Relaxed surfaces of AlNbNi2 (Fm-3m)

Miller indices refer to the conventional cell with roughly a = 5.9 Å. A slab's termination, or an adsorbate's site, needn't be the most stable one. Unless it was free, the lattice is the bulk crystal's, which may come from another functional.

A (110) slab (7 Al, 7 Nb and 14 Ni atoms), relaxed in r2SCAN:
28
Lattice="4.2059 0 0 0 5.9481 0 0 0 27.3978" pbc="T T F"
Nb 0 2.974 7.333
Al 0 0 7.404
Ni 2.103 1.505 7.564
Ni 2.103 4.443 7.564
Ni 0 1.578 9.374
Ni 0 4.37 9.374
Nb 2.103 0 9.511
Al 2.103 2.974 9.523
Al 0 0 11.562
Ni 2.103 1.497 11.636
Nb 0 2.974 11.589
Ni 2.103 4.451 11.636
Nb 2.103 0 13.699
Ni 0 1.467 13.699
Al 2.103 2.974 13.699
Ni 0 4.482 13.699
Al 0 0 15.836
Ni 2.103 1.497 15.761
Nb 0 2.974 15.809
Ni 2.103 4.451 15.761
Nb 2.103 0 17.887
Al 2.103 2.974 17.875
Ni 0 1.578 18.024
Ni 0 4.37 18.024
Ni 2.103 1.505 19.833
Ni 2.103 4.443 19.833
Al 0 0 19.994
Nb 0 2.974 20.065

A (111) slab (10 Al, 10 Nb and 20 Ni atoms), relaxed in r2SCAN:
40
Lattice="4.2059 0 0 0 7.2849 0 0 0 31.9507" pbc="T T F"
Al 0 0.041 7.632
Ni 0 2.396 8.497
Ni 2.103 6.186 8.473
Nb 0 4.86 9.039
Nb 2.103 1.258 9.065
Ni 2.103 3.704 9.766
Ni 0 7.193 10.144
Al 0 2.424 10.851
Al 2.103 6.047 10.864
Ni 2.103 1.179 11.644
Ni 0 4.876 11.635
Nb 2.103 3.627 12.49
Nb 0 0.007 12.602
Ni 0 2.474 13.406
Ni 2.103 6.033 13.391
Al 0 4.858 14.232
Al 2.103 1.219 14.272
Ni 2.103 3.654 15.058
Ni 0 7.282 15.179
Nb 0 2.428 15.975
Nb 2.103 6.071 15.975
Ni 0 4.859 16.772
Ni 2.103 1.203 16.893
Al 2.103 3.638 17.679
Al 0 7.284 17.719
Ni 0 2.382 18.545
Ni 2.103 6.108 18.56
Nb 0 4.85 19.349
Nb 2.103 1.229 19.461
Ni 2.103 3.678 20.307
Ni 0 7.266 20.316
Al 0 2.433 21.099
Al 2.103 6.095 21.086
Ni 0 4.948 21.806
Ni 2.103 1.152 22.185
Nb 2.103 3.599 22.886
Nb 0 7.282 22.912
Ni 0 2.46 23.454
Ni 2.103 5.956 23.477
Al 0 4.816 24.319

A (331) slab (16 Al, 16 Nb and 32 Ni atoms), relaxed in r2SCAN:
64
Lattice="8.4119 0 0 2.103 9.1667 0 0 0 25.6967" pbc="T T F"
Al 2.093 9.028 7.596
Ni 4.144 7.612 8.002
Ni 8.472 7.586 8.014
Nb 2.109 6.251 8.084
Nb 6.305 6.284 8.082
Ni 4.229 4.842 8.607
Ni 8.392 4.886 8.586
Al 6.305 3.397 8.711
Al 2.105 3.391 8.794
Ni 8.396 2.007 9.091
Ni 4.202 1.97 9.259
Nb 2.073 0.511 9.372
Nb 6.323 0.487 9.37
Ni 6.296 8.308 9.46
Ni 2.098 8.04 9.95
Al 4.236 6.763 10.179
Al 8.383 6.752 10.197
Ni 6.303 5.276 10.393
Ni 2.118 5.371 10.42
Nb 4.195 3.855 10.833
Nb 8.429 3.861 10.792
Ni 6.334 2.426 11.029
Ni 2.092 2.34 11.229
Al 8.408 0.961 11.449
Al 4.202 0.924 11.459
Ni 4.133 8.72 11.775
Ni 8.475 8.701 11.799
Nb 6.312 7.285 12.109
Nb 2.103 7.196 12.251
Ni 4.28 5.839 12.517
Ni 8.343 5.774 12.536
Al 6.307 4.335 12.833
Al 2.105 4.35 12.864
Ni 4.132 2.845 13.18
Ni 8.481 2.91 13.161
Nb 6.309 1.488 13.446
Nb 2.1 1.399 13.588
Ni 6.382 9.13 13.921
Ni 10.452 9.15 13.897
Al 8.416 7.723 14.248
Al 4.21 7.76 14.238
Ni 6.32 6.344 14.467
Ni 2.078 6.259 14.668
Nb 4.217 4.829 14.864
Nb 8.394 4.823 14.904
Ni 6.294 3.313 15.276
Ni 2.109 3.408 15.304
Al 4.175 1.921 15.518
Al 8.44 1.932 15.5
Ni 6.314 0.644 15.747
Ni 2.116 0.376 16.236
Nb 2.089 8.197 16.327
Nb 6.339 8.174 16.325
Ni 4.209 6.715 16.438
Ni 8.428 6.677 16.606
Al 6.307 5.293 16.902
Al 2.107 5.287 16.986
Ni 4.183 3.842 17.09
Ni 8.432 3.798 17.111
Nb 2.107 2.4 17.615
Nb 6.303 2.433 17.613
Ni 4.268 1.072 17.695
Ni 8.352 1.098 17.683
Al 8.422 8.822 18.1

A (211) slab (9 Al, 9 Nb and 18 Ni atoms), relaxed in r2SCAN:
36
Lattice="4.2059 0 0 0 10.3024 0 0 0 24.4932" pbc="T T F"
Al 2.103 3.431 7.512
Ni 2.103 0.865 7.64
Nb 2.103 8.523 7.561
Ni 2.103 5.989 7.684
Ni 0 7.543 8.388
Ni 0 2.466 8.512
Nb 0 5.029 8.549
Al 0 10.241 8.534
Nb 2.103 1.708 9.812
Al 2.103 6.844 9.867
Ni 2.103 9.449 9.859
Ni 2.103 4.289 9.973
Al 0 3.39 11.039
Ni 0 5.937 10.975
Nb 0 8.544 10.965
Ni 0 0.832 11.053
Al 2.103 0 12.247
Ni 2.103 2.554 12.243
Nb 2.103 5.151 12.247
Ni 2.103 7.748 12.25
Ni 0 9.47 13.441
Nb 0 1.759 13.528
Ni 0 4.366 13.518
Al 0 6.912 13.455
Ni 2.103 6.013 14.52
Ni 2.103 0.853 14.634
Al 2.103 3.459 14.627
Nb 2.103 8.595 14.681
Nb 0 5.273 15.944
Al 0 0.062 15.959
Ni 0 7.836 15.981
Ni 0 2.759 16.105
Ni 2.103 4.313 16.809
Nb 2.103 1.779 16.933
Ni 2.103 9.437 16.853
Al 2.103 6.871 16.981
